Relaxed structures from a DFT study of cyclo[C(CH3)CH2CH2CH2CH] adsorbed on Si-terminated PtSi(011) (axes b < a < c)

They can include metastable forms and reference structures, such as a clean host or a free molecule. Learned potentials proposed many of the starting structures, and made any amorphous part.

A slab (C6H10Pt48Si48), relaxed in rev-vdW-DF2 with the first 48 atoms held:
112
Lattice="13.2958 0 0 -5.9615 11.8844 0 0 0 25" pbc="T T F"
Si 6.135 1.099 6
Si 12.101 1.52 6
Si 1.321 4.07 6
Si 7.286 4.491 6
Si -3.494 7.041 6
Si 2.472 7.462 6
Si 4.988 10.012 6
Si -2.342 10.433 6
Pt 3.877 0.831 6.859
Pt 8.06 2.352 6.859
Pt -0.938 3.802 6.859
Pt 3.245 5.323 6.859
Pt 7.544 6.773 6.859
Pt -1.569 8.294 6.859
Pt 2.729 9.744 6.859
Pt 6.912 11.265 6.859
Pt 10.164 0.376 7.21
Pt 1.167 1.826 7.21
Pt 5.35 3.347 7.21
Pt 9.648 4.797 7.21
Pt 0.535 6.318 7.21
Pt 4.834 7.768 7.21
Pt -4.279 9.289 7.21
Pt 0.019 10.739 7.21
Si 7.906 0.108 8.069
Si 10.422 2.658 8.069
Si 3.091 3.079 8.069
Si 5.607 5.629 8.069
Si -1.723 6.051 8.069
Si 0.793 8.601 8.069
Si 6.758 9.022 8.069
Si -4.021 11.572 8.069
Si 4.608 0.151 9.099
Si 7.124 2.701 9.099
Si -0.206 3.122 9.099
Si 2.31 5.672 9.099
Si 8.275 6.093 9.099
Si -2.505 8.643 9.099
Si 3.461 9.065 9.099
Si 5.977 11.615 9.099
Pt 0.567 0.984 9.958
Pt 4.866 2.433 9.958
Pt 9.049 3.955 9.958
Pt 0.051 5.405 9.958
Pt 4.234 6.926 9.958
Pt 8.533 8.376 9.958
Pt -0.58 9.897 9.958
Pt 3.719 11.347 9.958
Pt 6.941 0.509 10.227
Pt 11.172 1.957 10.294
Pt 2.137 3.446 10.265
Pt 6.359 4.936 10.263
Pt -2.67 6.418 10.277
Pt 1.536 7.891 10.26
Pt 5.813 9.382 10.258
Pt -3.272 10.874 10.261
Si 1.715 10.223 10.982
Si 2.832 1.299 11.115
Si 8.948 1.636 11.137
Si -1.972 4.27 11.132
Si 4.13 4.602 11.126
Si 6.526 7.235 11.111
Si 7.793 10.553 11.129
Si -0.69 7.574 11.163
Si -0.494 1.217 12.312
Si 5.516 1.659 12.271
Si 8.068 4.186 12.296
Si 0.689 4.616 12.307
Si 3.234 7.095 12.264
Si 9.231 7.59 12.304
Si -1.62 10.123 12.307
Si 4.385 10.547 12.291
Pt 0.383 11.332 12.853
Pt 1.514 2.425 13.033
Pt 5.734 3.942 13.047
Pt 5.216 8.343 13.008
Pt 2.44 9.275 12.993
Pt 10.039 5.421 13.065
Pt 0.879 6.905 13.114
Pt -3.921 9.891 13.071
Pt 3.556 0.431 13.193
Pt 10.469 0.898 13.193
Pt 7.841 1.891 13.212
Pt -1.278 3.37 13.219
Pt 3.012 4.851 13.211
Pt 7.257 6.353 13.192
Pt 6.676 10.809 13.215
Pt -1.745 7.894 13.302
Si 2.453 11.496 14.139
Si 1.275 0.185 14.164
Si 3.803 2.708 14.167
Si 9.746 3.14 14.182
Si -1.002 5.675 14.178
Si 4.974 6.09 14.157
Si 7.459 8.638 14.158
Si 0.302 9.21 14.152
H 3.031 8.238 15.637
C 0.773 9.846 15.928
C 1.966 10.904 15.944
H 6.677 0.805 16.231
H 4.124 10.362 16.167
H -0.133 10.322 16.338
H 0.802 7.709 16.553
C 2.783 8.676 16.621
C 3.148 10.16 16.639
C 7.513 0.28 16.719
H 8.352 0.99 16.805
C 1.266 8.676 16.813
H 3.319 8.091 17.383
H 7.199 0.005 17.741
H 3.217 10.514 17.682
H 1.019 8.882 17.869

A slab (C6H10Pt48Si48), relaxed in rev-vdW-DF2 with the first 48 atoms held:
112
Lattice="13.2958 0 0 -5.9615 11.8844 0 0 0 25" pbc="T T F"
Si 6.135 1.099 6
Si 12.101 1.52 6
Si 1.321 4.07 6
Si 7.286 4.491 6
Si -3.494 7.041 6
Si 2.472 7.462 6
Si 4.988 10.012 6
Si -2.342 10.433 6
Pt 3.877 0.831 6.859
Pt 8.06 2.352 6.859
Pt -0.938 3.802 6.859
Pt 3.245 5.323 6.859
Pt 7.544 6.773 6.859
Pt -1.569 8.294 6.859
Pt 2.729 9.744 6.859
Pt 6.912 11.265 6.859
Pt 10.164 0.376 7.21
Pt 1.167 1.826 7.21
Pt 5.35 3.347 7.21
Pt 9.648 4.797 7.21
Pt 0.535 6.318 7.21
Pt 4.834 7.768 7.21
Pt -4.279 9.289 7.21
Pt 0.019 10.739 7.21
Si 7.906 0.108 8.069
Si 10.422 2.658 8.069
Si 3.091 3.079 8.069
Si 5.607 5.629 8.069
Si -1.723 6.051 8.069
Si 0.793 8.601 8.069
Si 6.758 9.022 8.069
Si -4.021 11.572 8.069
Si 4.608 0.151 9.099
Si 7.124 2.701 9.099
Si -0.206 3.122 9.099
Si 2.31 5.672 9.099
Si 8.275 6.093 9.099
Si -2.505 8.643 9.099
Si 3.461 9.065 9.099
Si 5.977 11.615 9.099
Pt 0.567 0.984 9.958
Pt 4.866 2.433 9.958
Pt 9.049 3.955 9.958
Pt 0.051 5.405 9.958
Pt 4.234 6.926 9.958
Pt 8.533 8.376 9.958
Pt -0.58 9.897 9.958
Pt 3.719 11.347 9.958
Pt 2.127 3.481 10.227
Pt 6.96 0.469 10.258
Pt 11.172 1.961 10.261
Pt 6.357 4.928 10.294
Pt -2.677 6.417 10.266
Pt 1.545 7.906 10.263
Pt 5.811 9.39 10.278
Pt -3.279 10.862 10.259
Si 2.863 1.31 10.981
Si 8.94 1.64 11.129
Si -1.982 4.27 11.114
Si 4.133 4.607 11.14
Si 6.51 7.242 11.132
Si -0.684 7.573 11.125
Si 1.712 10.206 11.111
Si 7.792 10.546 11.164
Si -0.471 1.208 12.308
Si 5.532 1.634 12.291
Si 7.987 4.188 12.312
Si 0.704 4.629 12.269
Si 3.254 7.157 12.296
Si 9.17 7.586 12.307
Si -1.579 10.066 12.263
Si 4.417 10.56 12.304
Pt 1.533 2.417 12.852
Pt 3.588 0.361 12.992
Pt 9.996 5.395 13.033
Pt 0.92 6.911 13.046
Pt 0.402 11.314 13.009
Pt 10.523 0.977 13.071
Pt 5.225 8.391 13.066
Pt -3.934 9.876 13.114
Pt 7.824 1.894 13.214
Pt -1.258 3.401 13.19
Pt 5.654 3.869 13.192
Pt 3.026 4.863 13.219
Pt 7.204 6.34 13.22
Pt -1.802 7.821 13.21
Pt 2.443 9.324 13.191
Pt 6.737 10.864 13.303
Si 3.598 2.591 14.142
Si 1.455 0.293 14.155
Si 9.757 3.155 14.164
Si -1.012 5.679 14.166
Si 4.932 6.112 14.184
Si 7.479 8.645 14.18
Si 0.16 9.061 14.157
Si 2.646 11.608 14.158
H -1.826 11.155 15.628
C 3.149 1.937 15.915
C 1.892 0.957 15.954
H 0.336 2.503 15.95
H 5.291 1.358 16.158
H 2.876 2.855 16.468
H -4.074 10.694 16.546
H -0.196 0.943 16.613
C 4.309 1.189 16.628
C 0.656 1.638 16.552
C -2.063 11.599 16.611
C -3.576 11.644 16.808
H -1.543 10.999 17.373
H 0.878 1.992 17.574
H 4.384 1.545 17.669
H -3.812 11.85 17.869

A slab (C6H10Pt48Si48), relaxed in rev-vdW-DF2 with the first 48 atoms held:
112
Lattice="13.2958 0 0 -5.9615 11.8844 0 0 0 25" pbc="T T F"
Si 6.135 1.099 6
Si 12.101 1.52 6
Si 1.321 4.07 6
Si 7.286 4.491 6
Si -3.494 7.041 6
Si 2.472 7.462 6
Si 4.988 10.012 6
Si -2.342 10.433 6
Pt 3.877 0.831 6.859
Pt 8.06 2.352 6.859
Pt -0.938 3.802 6.859
Pt 3.245 5.323 6.859
Pt 7.544 6.773 6.859
Pt -1.569 8.294 6.859
Pt 2.729 9.744 6.859
Pt 6.912 11.265 6.859
Pt 10.164 0.376 7.21
Pt 1.167 1.826 7.21
Pt 5.35 3.347 7.21
Pt 9.648 4.797 7.21
Pt 0.535 6.318 7.21
Pt 4.834 7.768 7.21
Pt -4.279 9.289 7.21
Pt 0.019 10.739 7.21
Si 7.906 0.108 8.069
Si 10.422 2.658 8.069
Si 3.091 3.079 8.069
Si 5.607 5.629 8.069
Si -1.723 6.051 8.069
Si 0.793 8.601 8.069
Si 6.758 9.022 8.069
Si -4.021 11.572 8.069
Si 4.608 0.151 9.099
Si 7.124 2.701 9.099
Si -0.206 3.122 9.099
Si 2.31 5.672 9.099
Si 8.275 6.093 9.099
Si -2.505 8.643 9.099
Si 3.461 9.065 9.099
Si 5.977 11.615 9.099
Pt 0.567 0.984 9.958
Pt 4.866 2.433 9.958
Pt 9.049 3.955 9.958
Pt 0.051 5.405 9.958
Pt 4.234 6.926 9.958
Pt 8.533 8.376 9.958
Pt -0.58 9.897 9.958
Pt 3.719 11.347 9.958
Pt 6.94 0.51 10.227
Pt 11.171 1.957 10.294
Pt 2.137 3.446 10.266
Pt 6.359 4.935 10.264
Pt -2.67 6.419 10.277
Pt 1.536 7.891 10.259
Pt 5.813 9.381 10.26
Pt -3.271 10.874 10.261
Si 1.713 10.225 10.978
Si 2.833 1.298 11.115
Si 8.947 1.637 11.14
Si -1.972 4.27 11.132
Si 4.131 4.601 11.125
Si 6.525 7.235 11.113
Si 7.794 10.552 11.129
Si -0.689 7.574 11.163
Si -0.492 1.215 12.311
Si 5.519 1.657 12.271
Si 8.066 4.185 12.297
Si 0.69 4.612 12.306
Si 3.237 7.095 12.265
Si 9.23 7.588 12.304
Si -1.615 10.121 12.308
Si 4.384 10.544 12.289
Pt 0.388 11.33 12.859
Pt 1.516 2.422 13.033
Pt 5.732 3.94 13.049
Pt 5.215 8.342 13.016
Pt 2.438 9.272 12.983
Pt 10.038 5.418 13.065
Pt 0.882 6.901 13.114
Pt -3.918 9.889 13.071
Pt 3.56 0.428 13.191
Pt 10.47 0.896 13.189
Pt 7.841 1.891 13.222
Pt -1.278 3.366 13.218
Pt 3.014 4.849 13.21
Pt 7.255 6.353 13.193
Pt 6.677 10.807 13.213
Pt -1.744 7.889 13.301
Si 0.303 9.2 14.149
Si 2.463 11.503 14.138
Si 1.278 0.182 14.165
Si 3.804 2.706 14.167
Si 9.747 3.14 14.184
Si -1.002 5.67 14.177
Si 4.971 6.094 14.165
Si 7.461 8.637 14.159
H 3.707 9.408 15.889
C 0.758 9.841 15.939
C 2.031 10.816 15.895
H -0.697 11.476 16.023
H 1.6 7.809 16.161
H 1.763 11.708 16.493
H -1.333 9.916 16.592
C 3.164 10.049 16.607
C -0.439 10.56 16.576
C 1.242 8.637 16.8
H 3.9 10.731 17.06
H 0.42 8.239 17.415
C 2.425 9.169 17.619
H -0.207 10.845 17.617
H 3.052 8.363 18.028
H 2.068 9.78 18.464

A slab (C6H10Pt48Si48), relaxed in rev-vdW-DF2 with the first 48 atoms held:
112
Lattice="13.2958 0 0 -5.9615 11.8844 0 0 0 25" pbc="T T F"
Si 6.135 1.099 6
Si 12.101 1.52 6
Si 1.321 4.07 6
Si 7.286 4.491 6
Si -3.494 7.041 6
Si 2.472 7.462 6
Si 4.988 10.012 6
Si -2.342 10.433 6
Pt 3.877 0.831 6.859
Pt 8.06 2.352 6.859
Pt -0.938 3.802 6.859
Pt 3.245 5.323 6.859
Pt 7.544 6.773 6.859
Pt -1.569 8.294 6.859
Pt 2.729 9.744 6.859
Pt 6.912 11.265 6.859
Pt 10.164 0.376 7.21
Pt 1.167 1.826 7.21
Pt 5.35 3.347 7.21
Pt 9.648 4.797 7.21
Pt 0.535 6.318 7.21
Pt 4.834 7.768 7.21
Pt -4.279 9.289 7.21
Pt 0.019 10.739 7.21
Si 7.906 0.108 8.069
Si 10.422 2.658 8.069
Si 3.091 3.079 8.069
Si 5.607 5.629 8.069
Si -1.723 6.051 8.069
Si 0.793 8.601 8.069
Si 6.758 9.022 8.069
Si -4.021 11.572 8.069
Si 4.608 0.151 9.099
Si 7.124 2.701 9.099
Si -0.206 3.122 9.099
Si 2.31 5.672 9.099
Si 8.275 6.093 9.099
Si -2.505 8.643 9.099
Si 3.461 9.065 9.099
Si 5.977 11.615 9.099
Pt 0.567 0.984 9.958
Pt 4.866 2.433 9.958
Pt 9.049 3.955 9.958
Pt 0.051 5.405 9.958
Pt 4.234 6.926 9.958
Pt 8.533 8.376 9.958
Pt -0.58 9.897 9.958
Pt 3.719 11.347 9.958
Pt -3.231 10.89 10.226
Pt 6.949 0.469 10.265
Pt 11.168 1.974 10.259
Pt 2.127 3.436 10.294
Pt 6.361 4.947 10.277
Pt -2.682 6.408 10.261
Pt 1.548 7.912 10.265
Pt 5.79 9.368 10.259
Si 7.794 10.574 10.981
Si 2.84 1.304 11.137
Si 8.931 1.648 11.113
Si -1.969 4.269 11.129
Si 4.128 4.608 11.132
Si -0.682 7.57 11.116
Si 1.688 10.212 11.125
Si 6.505 7.236 11.163
Si -0.446 1.218 12.291
Si 5.516 1.659 12.296
Si 8.035 4.223 12.303
Si 0.736 4.561 12.312
Si 3.242 7.142 12.306
Si 9.201 7.547 12.306
Si -1.564 10.131 12.271
Si 4.32 10.529 12.265
Pt -3.914 9.881 12.847
Pt 10.509 0.972 13.015
Pt 0.913 6.897 13.034
Pt 6.624 10.793 12.996
Pt 0.38 11.347 13.05
Pt 5.733 3.975 13.064
Pt 10.026 5.386 13.071
Pt 5.203 8.339 13.118
Pt 3.566 0.427 13.214
Pt 7.816 1.905 13.192
Pt 1.499 2.332 13.19
Pt -1.239 3.385 13.214
Pt 3.011 4.824 13.219
Pt -1.785 7.829 13.194
Pt 2.412 9.324 13.209
Pt 7.264 6.434 13.3
Si 7.517 8.846 14.148
Si -4.686 11.809 14.136
Si 3.828 2.692 14.183
Si 9.767 3.112 14.159
Si -0.98 5.678 14.166
Si 4.948 6.103 14.177
Si 0.141 9.07 14.17
Si 2.645 11.632 14.162
H -3.347 8.651 15.883
C 7.948 9.536 15.902
C -5.035 11.109 15.93
H -2.837 11.239 16.108
H 6.151 11.69 16.057
H 7.034 9.385 16.507
H -0.055 1.074 16.58
C -4.153 8.864 16.608
C 7.1 11.872 16.585
C -3.725 11.212 16.766
H 8.859 7.91 17.076
H 2.249 0.251 17.365
C -3.673 9.926 17.601
H 6.974 11.553 17.634
H -2.667 9.723 17.997
H -4.367 9.99 18.456
